Relaxed surfaces of Zr6O (P-31m)

Miller indices refer to the conventional cell with roughly a = 5.6 Å, c = 5.2 Å. A slab's termination, or an adsorbate's site, needn't be the most stable one. Unless it was free, the lattice is the bulk crystal's, which may come from another functional.

A (0001) slab (4 O and 24 Zr atoms), relaxed in RPBE:
28
Lattice="5.6821 0 0 0 9.8417 0 0 0 25.4711" pbc="T T F"
O 5.671 0 7.867
Zr 4.742 1.626 8.81
Zr 4.742 8.216 8.81
Zr 1.822 0 8.854
Zr 4.814 4.921 8.937
Zr 1.903 3.325 8.973
Zr 1.903 6.517 8.973
Zr 3.832 0 11.324
Zr 0.918 1.624 11.343
Zr 0.918 8.217 11.343
Zr 3.777 3.31 11.39
Zr 0.963 4.921 11.447
Zr 3.777 6.532 11.39
O 0.002 0 12.701
O 2.839 4.921 12.77
Zr 1.878 0 14.024
Zr 4.746 1.611 14.081
Zr 1.923 3.296 14.128
Zr 4.691 4.921 14.147
Zr 1.923 6.545 14.128
Zr 4.746 8.23 14.081
Zr 3.709 0 16.535
Zr 0.938 1.596 16.498
Zr 0.938 8.246 16.498
Zr 1.019 4.921 16.617
Zr 3.781 3.295 16.661
Zr 3.781 6.547 16.661
O 2.852 4.921 17.604

A (0001) slab with H added as an adsorbate (1 H, 8 O and 48 Zr atoms), relaxed in RPBE with the first 30 atoms held:
57
Lattice="5.6821 9.8417 0 -5.6821 9.8417 0 0 0 25.4711" pbc="T T F"
O -0.011 9.842 6.617
O 5.671 9.842 6.617
Zr -0.94 1.626 7.56
Zr -0.94 8.216 7.56
Zr 4.742 8.216 7.56
Zr -3.86 9.842 7.604
Zr 1.822 9.842 7.604
Zr -0.94 11.467 7.56
Zr 1.903 3.325 7.723
Zr -0.868 4.921 7.687
Zr 1.903 6.517 7.723
Zr 1.903 13.167 7.723
Zr -0.868 14.763 7.687
Zr 1.903 16.358 7.723
Zr 0.918 1.624 10.093
Zr -1.905 3.31 10.14
Zr -1.905 6.532 10.14
Zr 0.918 8.217 10.093
Zr -1.85 9.842 10.074
Zr 3.832 9.842 10.074
Zr 0.918 11.466 10.093
Zr -1.905 13.151 10.14
Zr -1.905 16.374 10.14
Zr 0.918 18.059 10.093
Zr 0.963 4.921 10.197
Zr 0.963 14.763 10.197
O 2.839 4.921 11.52
O -5.68 9.842 11.451
O 0.002 9.842 11.451
O 2.839 14.763 11.52
Zr -0.946 8.238 12.837
Zr 4.752 8.243 12.841
Zr 1.874 9.826 12.776
Zr -3.805 9.855 12.778
Zr -0.937 11.461 12.823
Zr 4.733 11.474 12.8
Zr -0.99 4.915 12.896
Zr -3.755 6.533 12.862
Zr 1.921 6.555 12.875
Zr -3.749 13.136 12.879
Zr 1.938 13.124 12.885
Zr -0.992 14.765 12.904
Zr -4.701 8.22 15.228
Zr 0.93 11.438 15.239
Zr 0.854 1.585 15.271
Zr 0.938 8.243 15.261
Zr -1.963 9.852 15.291
Zr 3.751 9.923 15.291
Zr 1.018 4.928 15.358
Zr -1.901 6.548 15.408
Zr 3.776 6.546 15.411
Zr -1.911 13.126 15.417
Zr 1.023 14.759 15.362
Zr -1.881 3.288 15.516
O -2.829 14.762 16.349
O -2.838 4.933 16.37
H 4.729 11.45 16.411

A (0001) slab with H added as an adsorbate (1 H, 8 O and 48 Zr atoms), relaxed in RPBE with the first 30 atoms held:
57
Lattice="5.6821 9.8417 0 -5.6821 9.8417 0 0 0 25.4711" pbc="T T F"
O -0.011 9.842 6.617
O 5.671 9.842 6.617
Zr -0.94 1.626 7.56
Zr -0.94 8.216 7.56
Zr 4.742 8.216 7.56
Zr -3.86 9.842 7.604
Zr 1.822 9.842 7.604
Zr -0.94 11.467 7.56
Zr 1.903 3.325 7.723
Zr -0.868 4.921 7.687
Zr 1.903 6.517 7.723
Zr 1.903 13.167 7.723
Zr -0.868 14.763 7.687
Zr 1.903 16.358 7.723
Zr 0.918 1.624 10.093
Zr -1.905 3.31 10.14
Zr -1.905 6.532 10.14
Zr 0.918 8.217 10.093
Zr -1.85 9.842 10.074
Zr 3.832 9.842 10.074
Zr 0.918 11.466 10.093
Zr -1.905 13.151 10.14
Zr -1.905 16.374 10.14
Zr 0.918 18.059 10.093
Zr 0.963 4.921 10.197
Zr 0.963 14.763 10.197
O 2.839 4.921 11.52
O -5.68 9.842 11.451
O 0.002 9.842 11.451
O 2.839 14.763 11.52
Zr -0.93 8.226 12.822
Zr 4.749 8.234 12.838
Zr -3.809 9.842 12.799
Zr 1.876 9.842 12.774
Zr 4.749 11.449 12.838
Zr -0.93 11.457 12.822
Zr -0.99 4.928 12.89
Zr -3.757 6.544 12.872
Zr 1.916 6.545 12.874
Zr -3.757 13.14 12.872
Zr 1.916 13.139 12.874
Zr -0.99 14.756 12.89
Zr 0.917 1.593 15.286
Zr 0.947 8.253 15.257
Zr -1.941 9.842 15.269
Zr 3.73 9.842 15.309
Zr 0.947 11.431 15.257
Zr 0.917 18.091 15.286
Zr -1.909 3.316 15.395
Zr 1.018 4.904 15.367
Zr -1.905 6.561 15.405
Zr -1.905 13.123 15.405
Zr 1.018 14.779 15.367
Zr -1.909 16.367 15.395
O -2.831 4.932 16.351
H 5.655 9.842 16.359
O -2.831 14.752 16.351

A (0001) slab with N added as an adsorbate (1 N, 8 O and 48 Zr atoms), relaxed in RPBE with the first 30 atoms held:
57
Lattice="5.6821 9.8417 0 -5.6821 9.8417 0 0 0 25.4711" pbc="T T F"
O -0.011 9.842 6.617
O 5.671 9.842 6.617
Zr -0.94 1.626 7.56
Zr -0.94 8.216 7.56
Zr 4.742 8.216 7.56
Zr -3.86 9.842 7.604
Zr 1.822 9.842 7.604
Zr -0.94 11.467 7.56
Zr 1.903 3.325 7.723
Zr -0.868 4.921 7.687
Zr 1.903 6.517 7.723
Zr 1.903 13.167 7.723
Zr -0.868 14.763 7.687
Zr 1.903 16.358 7.723
Zr 0.918 1.624 10.093
Zr -1.905 3.31 10.14
Zr -1.905 6.532 10.14
Zr 0.918 8.217 10.093
Zr -1.85 9.842 10.074
Zr 3.832 9.842 10.074
Zr 0.918 11.466 10.093
Zr -1.905 13.151 10.14
Zr -1.905 16.374 10.14
Zr 0.918 18.059 10.093
Zr 0.963 4.921 10.197
Zr 0.963 14.763 10.197
O 2.839 4.921 11.52
O -5.68 9.842 11.451
O 0.002 9.842 11.451
O 2.839 14.763 11.52
Zr -0.926 8.21 12.845
Zr 4.729 8.237 12.831
Zr -3.808 9.844 12.8
Zr 1.878 9.835 12.759
Zr -0.915 11.475 12.823
Zr 4.744 11.46 12.815
Zr -1 4.934 12.903
Zr 1.928 6.541 12.864
Zr -3.775 6.554 12.887
Zr -3.757 13.136 12.87
Zr 1.931 13.139 12.865
Zr -0.995 14.77 12.889
Zr 0.917 1.631 15.233
Zr 0.975 8.228 15.238
Zr 0.956 11.414 15.238
Zr 3.707 9.863 15.272
Zr 0.993 14.717 15.345
Zr -1.893 3.292 15.399
Zr 1.013 4.916 15.362
Zr 3.769 6.54 15.414
Zr -4.725 8.251 15.385
Zr -1.926 9.796 15.389
Zr -1.902 13.145 15.409
Zr -1.986 6.57 15.618
N -2.903 8.266 16.342
O 2.79 14.682 16.394
O -2.837 14.757 16.352

A (0001) slab with N added as an adsorbate (1 N, 8 O and 48 Zr atoms), relaxed in RPBE with the first 30 atoms held:
57
Lattice="5.6821 9.8417 0 -5.6821 9.8417 0 0 0 25.4711" pbc="T T F"
O -0.011 9.842 6.617
O 5.671 9.842 6.617
Zr -0.94 1.626 7.56
Zr -0.94 8.216 7.56
Zr 4.742 8.216 7.56
Zr -3.86 9.842 7.604
Zr 1.822 9.842 7.604
Zr -0.94 11.467 7.56
Zr 1.903 3.325 7.723
Zr -0.868 4.921 7.687
Zr 1.903 6.517 7.723
Zr 1.903 13.167 7.723
Zr -0.868 14.763 7.687
Zr 1.903 16.358 7.723
Zr 0.918 1.624 10.093
Zr -1.905 3.31 10.14
Zr -1.905 6.532 10.14
Zr 0.918 8.217 10.093
Zr -1.85 9.842 10.074
Zr 3.832 9.842 10.074
Zr 0.918 11.466 10.093
Zr -1.905 13.151 10.14
Zr -1.905 16.374 10.14
Zr 0.918 18.059 10.093
Zr 0.963 4.921 10.197
Zr 0.963 14.763 10.197
O 2.839 4.921 11.52
O -5.68 9.842 11.451
O 0.002 9.842 11.451
O 2.839 14.763 11.52
Zr -0.958 8.222 12.806
Zr 4.689 8.234 12.814
Zr 1.844 9.842 12.772
Zr 4.689 11.449 12.814
Zr -0.958 11.462 12.806
Zr 1.911 3.313 12.86
Zr -0.995 4.881 12.9
Zr 1.894 6.537 12.859
Zr -3.877 9.841 12.929
Zr 1.894 13.146 12.86
Zr -0.995 14.802 12.9
Zr 1.911 16.371 12.86
Zr 0.814 1.754 15.328
Zr 0.96 8.213 15.252
Zr -1.789 9.842 15.348
Zr 3.674 9.842 15.253
Zr 0.96 11.47 15.252
Zr 0.814 17.93 15.328
Zr 0.983 4.938 15.409
Zr -1.897 6.512 15.372
Zr 3.72 6.545 15.431
N -3.813 9.842 15.429
Zr 3.72 13.138 15.432
Zr -1.897 13.171 15.372
Zr 0.983 14.745 15.409
O 2.823 4.904 16.367
O 2.823 14.779 16.367

A (2-1-11) slab (4 O and 24 Zr atoms), relaxed in RPBE:
28
Lattice="7.7264 0 0 1.4583 7.5875 0 0 0 22.9108" pbc="T T F"
O 2.073 1.713 7.537
Zr 4.328 1.469 7.649
Zr 2.259 3.973 7.649
Zr 7.92 6.543 7.617
Zr 7.56 1.889 8.026
Zr 5.371 4.437 7.96
Zr 3.282 7.067 8.026
Zr 2.293 1.894 10.001
Zr 7.908 4.425 9.967
Zr 5.838 6.93 9.967
O 5.622 4.644 10.187
Zr 5.42 2.37 10.412
Zr 3.35 4.875 10.412
Zr 8.962 7.404 10.433
Zr 7.944 2.287 12.499
Zr 5.859 4.84 12.478
Zr 3.745 7.369 12.499
O 0.016 0.013 12.723
Zr 5.456 0.232 12.944
Zr 3.344 2.763 12.91
Zr 1.258 5.314 12.944
Zr 5.804 2.767 14.885
Zr 3.813 5.177 14.885
Zr 0.266 0.219 14.951
Zr 3.378 0.684 15.262
Zr 1.309 3.188 15.262
Zr 6.902 5.702 15.294
O 3.564 2.944 15.374

A (2-1-11) slab with H added as an adsorbate (1 H, 4 O and 24 Zr atoms), relaxed in RPBE with the first 14 atoms held:
29
Lattice="7.7264 0 0 1.4583 7.5875 0 0 0 22.9108" pbc="T T F"
O 2.073 1.713 6.287
Zr 4.328 1.469 6.399
Zr 2.259 3.973 6.399
Zr 7.92 6.543 6.367
Zr 5.371 4.437 6.71
Zr 7.56 1.889 6.776
Zr 3.282 7.067 6.776
Zr 7.908 4.425 8.717
Zr 5.838 6.93 8.717
Zr 2.293 1.894 8.751
O 5.622 4.644 8.937
Zr 5.42 2.37 9.162
Zr 3.35 4.875 9.162
Zr 8.962 7.404 9.183
Zr 7.94 2.283 11.23
Zr 5.856 4.835 11.236
Zr 3.743 7.373 11.274
O 0.015 0.006 11.47
Zr 3.352 2.75 11.646
Zr 5.457 0.222 11.695
Zr 1.264 5.315 11.69
Zr 5.809 2.757 13.629
Zr 0.23 0.24 13.698
Zr 3.797 5.169 13.666
Zr 3.407 0.678 14.04
Zr 1.309 3.168 14
Zr 6.911 5.723 14.046
O 3.558 2.926 14.101
H 5.082 6.363 14.945

A (2-1-11) slab with H added as an adsorbate (1 H, 4 O and 24 Zr atoms), relaxed in RPBE with the first 14 atoms held:
29
Lattice="7.7264 0 0 1.4583 7.5875 0 0 0 22.9108" pbc="T T F"
O 2.073 1.713 6.287
Zr 4.328 1.469 6.399
Zr 2.259 3.973 6.399
Zr 7.92 6.543 6.367
Zr 5.371 4.437 6.71
Zr 7.56 1.889 6.776
Zr 3.282 7.067 6.776
Zr 7.908 4.425 8.717
Zr 5.838 6.93 8.717
Zr 2.293 1.894 8.751
O 5.622 4.644 8.937
Zr 5.42 2.37 9.162
Zr 3.35 4.875 9.162
Zr 8.962 7.404 9.183
Zr 5.838 4.839 11.226
Zr 3.748 7.372 11.237
Zr 7.938 2.281 11.251
O 0.016 0.012 11.488
Zr 5.454 0.218 11.708
Zr 3.354 2.762 11.668
Zr 1.277 5.306 11.678
Zr 5.792 2.775 13.64
Zr 0.317 0.187 13.712
Zr 3.787 5.215 13.71
Zr 1.304 3.204 13.999
Zr 6.921 5.685 14.023
Zr 3.32 0.685 14.063
O 3.572 2.937 14.121
H 3.349 6.946 14.891

A (2-1-11) slab with N added as an adsorbate (1 N, 4 O and 24 Zr atoms), relaxed in RPBE with the first 14 atoms held:
29
Lattice="7.7264 0 0 1.4583 7.5875 0 0 0 22.9108" pbc="T T F"
O 2.073 1.713 6.287
Zr 4.328 1.469 6.399
Zr 2.259 3.973 6.399
Zr 7.92 6.543 6.367
Zr 5.371 4.437 6.71
Zr 7.56 1.889 6.776
Zr 3.282 7.067 6.776
Zr 7.908 4.425 8.717
Zr 5.838 6.93 8.717
Zr 2.293 1.894 8.751
O 5.622 4.644 8.937
Zr 5.42 2.37 9.162
Zr 3.35 4.875 9.162
Zr 8.962 7.404 9.183
Zr 5.876 4.832 11.223
Zr 3.744 7.378 11.232
Zr 7.943 2.282 11.317
O 0.013 0.001 11.481
Zr 5.443 0.213 11.7
Zr 3.348 2.759 11.657
Zr 1.265 5.299 11.668
Zr 3.696 5.199 13.634
Zr 0.233 0.051 13.712
Zr 5.792 2.783 13.657
Zr 3.34 0.661 14
O 3.549 2.929 14.124
Zr 1.345 3.267 14.088
N 1.472 5.441 14.068
Zr 6.955 5.686 14.071

A (2-1-11) slab (5 O and 30 Zr atoms), relaxed in r2SCAN:
35
Lattice="7.6666 0 0 1.4236 7.5333 0 0 0 25.3462" pbc="T T F"
O 2.074 1.719 7.57
Zr 7.857 6.511 7.596
Zr 4.302 1.475 7.651
Zr 2.248 3.953 7.651
Zr 7.513 1.885 8.012
Zr 5.322 4.41 7.966
Zr 3.247 7.033 8.012
Zr 7.84 4.393 9.945
Zr 5.772 6.888 9.945
Zr 2.272 1.883 10.006
O 5.567 4.613 10.178
Zr 5.377 2.354 10.407
Zr 3.311 4.846 10.407
Zr 8.88 7.359 10.402
Zr 5.793 4.801 12.426
Zr 7.873 2.257 12.495
Zr 3.68 7.317 12.495
O 0 0 12.673
Zr 5.41 0.217 12.851
Zr 3.297 2.732 12.92
Zr 1.217 5.276 12.851
Zr 0.21 0.174 14.944
Zr 5.779 2.687 14.939
Zr 3.713 5.18 14.939
O 3.523 2.92 15.168
Zr 6.818 5.651 15.34
Zr 3.318 0.645 15.401
Zr 1.25 3.141 15.401
Zr 5.843 0.5 17.334
Zr 1.577 5.648 17.334
Zr 3.768 3.123 17.38
Zr 6.842 3.58 17.696
Zr 4.788 6.058 17.696
Zr 1.233 1.022 17.75
O 7.016 5.815 17.776

A (11-21) slab (10 O and 60 Zr atoms), relaxed in r2SCAN:
70
Lattice="7.6666 0 0 -2.8471 15.0665 0 0 0 27.4005" pbc="T T F"
O -2.762 14.975 7.872
Zr -1.241 13.752 8.464
Zr 5.692 3.695 8.63
Zr 2.342 8.723 8.646
Zr 3.648 1.214 8.669
Zr 0.145 6.225 8.657
Zr 4.385 11.158 8.675
Zr 0.508 1.666 8.9
Zr 3.256 14.22 8.877
Zr 2.644 4.228 9.044
Zr 1.229 11.621 8.98
Zr 4.788 6.681 9.129
Zr -0.828 9.12 9.099
O 4.166 2.893 10.032
O 2.786 10.406 10.021
Zr 5.776 1.544 10.919
Zr -1.236 11.648 10.937
Zr 0.778 14.13 10.926
Zr 0.127 4.171 10.961
Zr 2.203 6.618 10.98
Zr 4.351 9.122 11.046
Zr 2.58 2.108 11.423
Zr 1.193 9.632 11.427
Zr 3.227 12.143 11.392
Zr 4.671 4.571 11.452
Zr -0.898 7.118 11.528
Zr -2.338 14.628 11.476
O -0.758 13.329 12.443
O 0.679 5.796 12.511
Zr 2.247 4.492 13.436
Zr 0.81 12.035 13.425
Zr 0.132 1.981 13.457
Zr 4.335 7.018 13.517
Zr -1.257 9.527 13.532
Zr 2.873 14.55 13.469
Zr -0.898 5.007 13.943
Zr 1.18 7.505 13.931
Zr -2.357 12.528 13.868
Zr -0.282 15.037 13.883
Zr 4.653 2.496 13.965
Zr 3.244 10.02 13.976
O 6.222 1.193 14.89
O 4.812 8.726 14.957
Zr 2.229 2.417 15.949
Zr -1.276 7.427 15.925
Zr -2.716 14.937 15.873
Zr 4.321 4.881 15.977
Zr 0.826 9.912 16.009
Zr 2.861 12.422 15.974
Zr 4.698 0.37 16.42
Zr 6.774 2.817 16.439
Zr -0.298 12.933 16.355
Zr 1.124 5.445 16.481
Zr 3.276 7.925 16.474
Zr 5.289 10.407 16.464
O 2.735 4.096 17.369
O 1.267 11.649 17.379
Zr 2.112 0.307 18.272
Zr 4.881 12.935 18.302
Zr 4.257 2.761 18.357
Zr 2.824 10.434 18.42
Zr 6.392 5.322 18.5
Zr 0.797 7.834 18.523
Zr 6.756 0.763 18.743
Zr 3.253 5.774 18.732
Zr -0.332 10.897 18.726
Zr 1.208 3.293 18.77
Zr 1.711 13.332 18.754
Zr 5.294 8.303 18.937
O -0.852 7.08 19.529

A (0001) slab (6 O and 36 Zr atoms), relaxed in r2SCAN:
42
Lattice="5.6488 0 0 0 9.7839 0 0 0 30.5503" pbc="T T F"
O 0 0 7.866
Zr 1.818 0 8.842
Zr 4.723 1.611 8.784
Zr 4.723 8.172 8.784
Zr 1.875 3.294 8.944
Zr 4.793 4.892 8.896
Zr 1.875 6.49 8.944
Zr 3.808 0 11.312
Zr 0.916 1.605 11.326
Zr 3.752 3.293 11.33
Zr 3.752 6.491 11.33
Zr 0.916 8.179 11.326
Zr 0.967 4.892 11.392
O 0 0 12.66
O 2.831 4.892 12.692
Zr 1.866 0 13.971
Zr 4.72 1.62 13.981
Zr 1.899 3.272 14.007
Zr 4.69 4.892 14.016
Zr 1.899 6.512 14.007
Zr 4.72 8.164 13.981
Zr 3.783 0 16.535
Zr 0.925 1.62 16.543
Zr 0.925 8.164 16.543
Zr 3.753 3.272 16.569
Zr 0.958 4.892 16.58
Zr 3.753 6.512 16.569
O 5.642 0 17.858
O 2.824 4.892 17.891
Zr 1.857 0 19.158
Zr 4.722 1.599 19.221
Zr 1.909 3.287 19.224
Zr 4.665 4.892 19.239
Zr 1.909 6.497 19.224
Zr 4.722 8.185 19.221
Zr 0.949 1.598 21.606
Zr 0.949 8.186 21.606
Zr 3.68 0 21.654
Zr 1.006 4.892 21.708
Zr 3.75 3.28 21.766
Zr 3.75 6.503 21.766
O 2.824 4.892 22.684

A (11-22) slab (6 O and 36 Zr atoms), relaxed in r2SCAN:
42
Lattice="7.6666 0 0 0 9.7839 0 0 0 25.1692" pbc="T T F"
Zr 6.302 0 7.619
Zr 6.34 3.33 7.715
Zr 6.34 6.454 7.715
O 4.223 0 7.951
Zr 2.068 0 8.052
Zr 1.765 3.291 8.239
Zr 1.765 6.493 8.239
Zr 4.291 1.669 9.393
Zr 4.291 4.892 9.419
Zr 4.291 8.115 9.393
O 1.995 4.892 9.749
Zr 7.508 1.591 9.96
Zr 7.508 8.193 9.96
Zr 7.411 4.892 10.088
Zr 2.249 0 11.3
Zr 2.272 3.296 11.335
Zr 2.272 6.488 11.335
O 0.023 0 11.603
Zr 5.435 0 11.855
Zr 5.391 3.286 11.962
Zr 5.391 6.498 11.962
Zr 0.195 1.606 13.207
Zr 0.195 8.178 13.207
Zr 0.151 4.892 13.314
O 5.562 4.892 13.566
Zr 3.314 1.596 13.834
Zr 3.314 8.188 13.834
Zr 3.337 4.892 13.869
Zr 5.841 0 15.081
Zr 5.744 3.301 15.209
Zr 5.744 6.483 15.209
O 3.59 0 15.42
Zr 1.295 0 15.751
Zr 1.295 3.223 15.776
Zr 1.295 6.561 15.776
Zr 3.821 1.601 16.93
Zr 3.821 8.183 16.93
Zr 3.518 4.892 17.117
O 1.362 4.892 17.218
Zr 6.912 1.562 17.454
Zr 6.912 8.221 17.454
Zr 6.95 4.892 17.551

A (11-21) slab (5 O and 30 Zr atoms), relaxed in r2SCAN with the first 14 atoms held:
35
Lattice="7.6666 0 0 1.4236 7.5333 0 0 0 26.3907" pbc="T T F"
O 0 0 11.45
Zr 1.576 1.306 12.46
Zr 7.161 3.836 12.483
Zr 5.099 6.325 12.483
Zr 6.091 0.793 12.898
Zr 4.01 3.323 12.921
Zr 1.91 5.838 12.898
O 5.586 4.629 13.931
Zr 7.161 5.935 14.94
Zr 3.657 0.932 14.963
Zr 1.595 3.42 14.963
Zr 0.505 0.419 15.401
Zr 6.072 2.933 15.378
Zr 4.01 5.422 15.378
Zr 5.082 2.15 7.624
Zr 3.056 4.594 7.624
Zr 8.569 7.101 7.602
Zr 1.979 1.64 7.973
Zr 7.569 4.193 8.061
Zr 5.525 6.658 8.061
O 3.519 2.916 8.999
Zr 7.171 1.661 9.932
Zr 2.964 6.738 9.932
Zr 5.088 4.217 10
Zr 3.98 1.207 10.398
Zr 1.925 3.686 10.398
Zr 7.522 6.234 10.448
O 2.079 1.723 16.374
Zr 3.616 2.997 17.372
Zr 5.741 0.504 17.479
Zr 1.562 5.547 17.479
Zr 2.577 0.016 17.706
Zr 0.494 2.529 17.706
Zr 6.108 5.062 17.889
O 7.591 6.291 18.541

A (3-1-22) slab (7 O and 42 Zr atoms), relaxed in r2SCAN:
49
Lattice="7.6666 0 0 0.6575 12.4125 0 0 0 25.5425" pbc="T T F"
Zr 1.33 0.268 7.718
Zr 5.989 0.545 8.147
O 5.621 2.755 8.137
Zr 3.41 2.498 8.197
Zr 0.168 2.865 8.565
Zr 5.458 4.932 8.645
Zr 2.359 5.321 9.058
Zr 7.472 7.414 9.113
Zr 1.922 10.025 9.517
Zr 4.362 7.787 9.63
O 4.146 10.013 9.724
Zr 4.139 12.295 9.88
Zr 6.391 10.157 10.055
Zr 0.214 0.307 10.533
Zr 5.411 2.393 10.538
Zr 2.292 2.748 10.993
Zr 7.507 4.875 11.011
O 2.096 5.013 11.255
Zr 4.347 5.192 11.52
Zr 1.866 7.295 11.479
Zr 6.411 7.657 12.041
Zr 3.946 9.804 11.985
Zr 0.855 10.168 12.494
Zr 6.069 12.212 12.549
O 0 0 12.771
Zr 2.255 0.201 12.994
Zr 7.469 2.244 13.049
Zr 1.913 4.756 13.502
Zr 4.378 2.609 13.558
Zr 3.977 7.22 14.023
Zr 6.458 5.118 14.064
O 6.228 7.399 14.287
Zr 0.817 7.537 14.531
Zr 6.032 9.665 14.55
Zr 2.913 10.02 15.004
Zr 8.11 12.106 15.01
Zr 1.933 2.256 15.488
Zr 4.185 0.117 15.663
O 4.178 2.4 15.818
Zr 3.962 4.625 15.913
Zr 6.402 2.388 16.026
Zr 0.852 4.998 16.43
Zr 5.965 7.092 16.484
Zr 2.866 7.481 16.898
Zr 8.156 9.547 16.978
Zr 4.914 9.915 17.345
O 2.703 9.657 17.406
Zr 2.335 11.867 17.396
Zr 6.994 12.144 17.825

A (3-1-21) slab (6 O and 36 Zr atoms), relaxed in r2SCAN:
42
Lattice="7.6666 0 0 -2.7385 10.7282 0 0 0 25.1257" pbc="T T F"
Zr 1.535 9.553 7.773
Zr 4.809 9.817 7.909
O 1.392 7.379 8.134
Zr 3.611 7.149 8.192
Zr -0.836 7.563 8.556
Zr 5.79 4.64 8.743
Zr 1.152 5.243 9.009
Zr 0.141 2.161 9.286
Zr 3.276 2.655 9.5
Zr -0.472 10.396 9.829
O 4.888 10.713 9.893
Zr 5.389 0.258 10.142
Zr 1.595 7.989 10.469
Zr 4.71 8.577 10.76
Zr 3.708 5.545 10.886
Zr -0.887 6.092 11.34
Zr 5.757 3.158 11.498
O 3.49 3.398 11.616
Zr 1.245 3.655 11.788
Zr 0.208 0.689 12.084
Zr 3.308 1.254 12.379
Zr -0.461 8.943 12.747
Zr 2.639 9.508 13.042
Zr 1.602 6.542 13.338
O -0.643 6.799 13.51
Zr 4.757 7.039 13.627
Zr 3.734 4.105 13.786
Zr -0.861 4.652 14.239
Zr 5.804 1.62 14.365
Zr 1.252 2.208 14.657
Zr 5.124 9.939 14.983
O 2.888 10.213 15.233
Zr 0.581 10.53 15.297
Zr -0.429 7.542 15.625
Zr 2.706 8.036 15.84
Zr 1.695 4.954 16.116
Zr 4.724 5.557 16.383
Zr 3.683 2.634 16.57
Zr -0.764 3.048 16.934
O 1.455 2.818 16.992
Zr 5.705 0.38 17.217
Zr 1.312 0.644 17.353

A (20-21) slab (5 O and 30 Zr atoms), relaxed in r2SCAN:
35
Lattice="5.6488 0 0 2.8244 11.4631 0 0 0 25.6496" pbc="T T F"
Zr 7.375 8.646 7.746
Zr 6.642 5.562 8.102
Zr 2.009 2.575 8.44
O 2.749 6.855 8.39
Zr 3.874 10.781 8.673
Zr 4.693 7.826 8.987
Zr 3.644 4.918 9.318
Zr 4.92 1.926 9.571
Zr 6.593 10.296 10.074
Zr 1.878 7.297 10.507
O 2.826 11.444 10.529
Zr 6.595 4.241 10.818
Zr 1.876 1.178 11.132
Zr 3.796 9.585 11.54
Zr 4.681 6.542 11.932
Zr 3.827 3.451 12.163
Zr 4.76 0.484 12.573
O 5.649 4.688 12.825
Zr 6.538 8.891 13.077
Zr 1.821 5.925 13.486
Zr 0.968 2.833 13.718
Zr 4.677 11.254 14.109
Zr 3.773 8.197 14.518
Zr 4.703 5.135 14.831
Zr 3.771 2.078 15.142
O 5.647 9.395 15.121
Zr 7.528 10.543 15.575
Zr 6.378 7.45 16.079
Zr 2.005 4.457 16.331
Zr 0.955 1.55 16.663
Zr 4.599 10.057 16.977
Zr 3.64 6.8 17.209
O 2.9 2.52 17.26
Zr 4.655 3.814 17.548
Zr 3.922 0.73 17.903

A (22-41) slab (8 O and 48 Zr atoms), relaxed in r2SCAN:
56
Lattice="9.7839 0 0 4.892 10.7447 0 0 0 24.7716" pbc="T T F"
Zr 8.225 7.243 7.722
Zr 11.343 7.243 7.722
Zr 4.892 7.466 7.665
Zr 9.784 4.719 7.797
Zr 3.291 4.8 7.85
Zr 6.493 4.8 7.85
O 4.892 0.751 8.04
Zr 3.26 1.762 8.771
Zr 6.524 1.762 8.771
Zr 9.784 1.709 8.88
Zr 9.784 9.633 8.938
O 4.892 5.734 9.061
Zr 6.519 9.645 9.178
Zr 13.049 9.645 9.178
O 9.784 0.014 10.305
Zr 3.319 6.727 10.347
Zr 6.465 6.727 10.347
Zr 4.892 3.896 10.407
Zr 8.176 4.007 10.393
Zr 11.392 4.007 10.393
Zr 9.784 6.758 10.379
Zr 1.65 1.03 11.51
Zr 8.134 1.03 11.51
Zr 4.892 1.037 11.681
O 9.784 4.971 11.741
Zr 4.892 9.006 11.805
Zr 8.169 9.032 11.766
Zr 11.399 9.032 11.766
Zr 4.892 5.998 12.966
Zr 8.169 5.971 13.006
Zr 11.399 5.971 13.006
O 9.784 10.033 13.031
Zr 9.784 3.222 13.091
Zr 3.242 3.229 13.262
Zr 6.542 3.229 13.262
Zr 3.284 0.252 14.378
Zr 6.5 0.252 14.378
Zr 9.784 0.362 14.364
Zr 9.784 8.245 14.393
Zr 6.465 8.277 14.425
Zr 13.103 8.277 14.425
O 4.892 4.245 14.467
Zr 3.265 5.358 15.594
Zr 6.519 5.358 15.594
O 4.892 9.27 15.711
Zr 9.784 5.37 15.833
Zr 4.892 2.55 15.891
Zr 1.632 2.496 16.001
Zr 8.152 2.496 16.001
O 9.784 3.507 16.732
Zr 6.493 10.204 16.922
Zr 13.075 10.204 16.922
Zr 8.225 7.761 17.05
Zr 11.343 7.761 17.05
Zr 9.784 10.285 16.974
Zr 4.892 7.537 17.107

A (10-11) slab (4 O and 24 Zr atoms), relaxed in r2SCAN:
28
Lattice="5.6488 0 0 2.8244 7.1274 0 0 0 28.6345" pbc="T T F"
Zr 4.91 6.577 7.782
Zr 1.134 2.334 8.212
Zr 7.73 5.454 8.776
O 2.858 3.349 8.989
Zr 3.82 1.306 9.264
Zr 4.812 4.206 9.724
Zr 0.959 0.214 10.506
Zr 1.943 3.221 11.075
Zr 6.63 6.177 11.567
Zr 4.747 2.064 12.286
O 8.466 7.12 12.555
Zr 3.794 5.077 12.766
Zr 1.89 0.933 13.458
Zr 6.586 3.944 14.042
Zr 7.536 6.953 14.592
Zr 3.759 2.837 15.176
Zr 4.68 5.82 15.869
O 5.656 3.777 16.08
Zr 0.902 1.706 16.348
Zr 7.492 4.721 17.068
Zr 3.706 0.548 17.559
Zr 4.69 3.555 18.128
Zr 3.661 6.691 18.911
Zr 1.829 2.464 19.37
O 2.791 0.421 19.645
Zr 6.392 5.443 19.859
Zr 4.514 1.436 20.423
Zr 3.564 4.32 20.852

A (10-10) slab (3 O and 18 Zr atoms), relaxed in r2SCAN:
21
Lattice="5.1834 0 0 0 5.6488 0 0 0 28.0158" pbc="T T F"
Zr 1.302 1.103 7.631
Zr 3.882 4.546 7.631
O 0 0 9.024
Zr 3.863 1.879 9.158
Zr 1.321 3.769 9.158
Zr 1.286 0.925 10.754
Zr 3.897 4.724 10.754
Zr 3.861 1.901 12.389
Zr 1.322 3.748 12.389
Zr 1.304 0.959 14.008
O 0 2.824 14.008
Zr 3.879 4.69 14.008
Zr 3.861 1.901 15.627
Zr 1.322 3.748 15.627
Zr 1.286 0.925 17.262
Zr 3.897 4.724 17.262
Zr 3.863 1.879 18.858
Zr 1.321 3.769 18.858
O 0 0 18.992
Zr 1.302 1.103 20.385
Zr 3.882 4.546 20.385
